Relaxed surfaces of NiHgMn2O6 (R3)

Miller indices refer to the conventional cell with roughly a = 5.0 Å, c = 14.3 Å. A slab's termination, or an adsorbate's site, needn't be the most stable one. Unless it was free, the lattice is the bulk crystal's, which may come from another functional.

A (0001) slab (4 Hg, 8 Mn, 4 Ni and 24 O atoms), relaxed in r2SCAN+U with the first 20 atoms held:
40
Lattice="5.0701 0 0 -2.535 4.3908 0 0 0 32.2319" pbc="T T F"
Hg 0 2.927 11.882
O 3.631 0.313 12.535
O 0.991 1.089 12.535
O 2.983 2.988 12.535
Mn 2.535 1.464 13.575
Mn 0 0 13.745
O 1.698 0.09 14.647
O 4.143 1.425 14.647
O 1.764 2.875 14.647
Ni 0 2.927 15.608
Hg 2.535 1.464 16.624
O 0.448 1.524 17.277
O -1.439 3.241 17.277
O 0.991 4.017 17.277
Mn 0 0 18.317
Mn 0 2.927 18.486
O -0.771 1.412 19.389
O 1.698 3.017 19.389
O -0.927 4.352 19.389
Ni 2.535 1.464 20.35
Hg 0 0 7.335
O 2.983 0.017 7.807
O 1.058 1.799 7.807
O 3.564 2.575 7.807
Mn 2.535 1.464 8.938
Mn 0 2.927 8.86
O -0.852 1.545 9.914
O 1.623 2.88 9.914
O -0.771 4.356 9.914
Ni 0 0 10.814
Hg 0 0 21.294
O 3.007 0.046 22.089
O 1.071 1.763 22.089
O 3.527 2.581 22.089
Mn 2.535 1.464 23.247
Mn 0 2.927 23.151
O -0.883 1.574 24.206
O 1.613 2.839 24.206
O -0.73 4.369 24.206
Ni 0 0 24.674
